Relaxed crystal structures

EuPdCd (Pnma), relaxed in r2SCAN:
{"group": "Pnma", "cell": {"a": 7.407, "b": 4.373, "c": 8.643}, "sites": [["Eu", "4c", 0.0361, 0.25, 0.1809], ["Pd", "4c", 0.2608, 0.25, 0.8726], ["Cd", "4c", 0.1401, 0.25, 0.562]]}

Y2Pd2Cd (P4/mbm), relaxed in r2SCAN:
{"group": "P4/mbm", "cell": {"a": 7.677, "c": 3.722}, "sites": [["Y", "4h", 0.1731, 0.6731, 0.5], ["Pd", "4g", 0.3716, 0.8716, 0], ["Cd", "2a", 0, 0, 0]]}

CaY4Pd2Bi (I4/mcm), relaxed in r2SCAN:
{"group": "I4/mcm", "cell": {"a": 7.864, "c": 13.651}, "sites": [["Ca", "4c", 0, 0, 0], ["Y", "16l", 0.155, 0.655, 0.1399], ["Pd", "8h", 0.3673, 0.8673, 0], ["Bi", "4a", 0, 0, 0.25]]}

Ca5Bi3 (P63/mcm), relaxed in r2SCAN:
{"group": "P6_3/mcm", "cell": {"a": 9.194, "c": 7.116}, "sites": [["Ca", "4d", "1/3", "2/3", 0], ["Ca", "6g", 0.2501, 0, 0.25], ["Bi", "6g", 0.6107, 0, 0.25]]}

Y5Pd2Pb (I4/mcm), relaxed in r2SCAN:
{"group": "I4/mcm", "cell": {"a": 7.866, "c": 13.548}, "sites": [["Y", "4c", 0, 0, 0], ["Y", "16l", 0.1563, 0.6563, 0.1406], ["Pd", "8h", 0.3652, 0.8652, 0], ["Pb", "4a", 0, 0, 0.25]]}

Y5Pd2Tl (I4/mcm), relaxed in r2SCAN:
{"group": "I4/mcm", "cell": {"a": 7.843, "c": 13.568}, "sites": [["Y", "4c", 0, 0, 0], ["Y", "16l", 0.1591, 0.6591, 0.14], ["Pd", "8h", 0.3667, 0.8667, 0], ["Tl", "4a", 0, 0, 0.25]]}

Y2Pd2Cd (P4/mbm), relaxed in BEEF-vdW:
{"group": "P4/mbm", "cell": {"a": 7.812, "c": 3.73}, "sites": [["Y", "4h", 0.1736, 0.6736, 0.5], ["Pd", "4g", 0.3719, 0.8719, 0], ["Cd", "2a", 0, 0, 0]]}

Y5Pd2Tl (Cmcm), relaxed in r2SCAN:
{"group": "Cmcm", "cell": {"a": 14.935, "b": 8.634, "c": 6.498}, "sites": [["Y", "8e", 0.3268, 0, 0], ["Y", "4c", 0, 0.2343, 0.25], ["Y", "8g", 0.1261, 0.8814, 0.25], ["Pd", "8g", 0.3003, 0.6982, 0.25], ["Tl", "4c", 0, 0.5992, 0.25]]}

Y5Pd2Tl (P4/mmm), relaxed in r2SCAN:
{"group": "P4/mmm", "cell": {"a": 3.574, "c": 16.154}, "sites": [["Y", "1a", 0, 0, 0], ["Pd", "2h", 0.5, 0.5, 0.1055], ["Y", "2g", 0, 0, 0.2098], ["Y", "2h", 0.5, 0.5, 0.3709], ["Tl", "1b", 0, 0, 0.5]]}
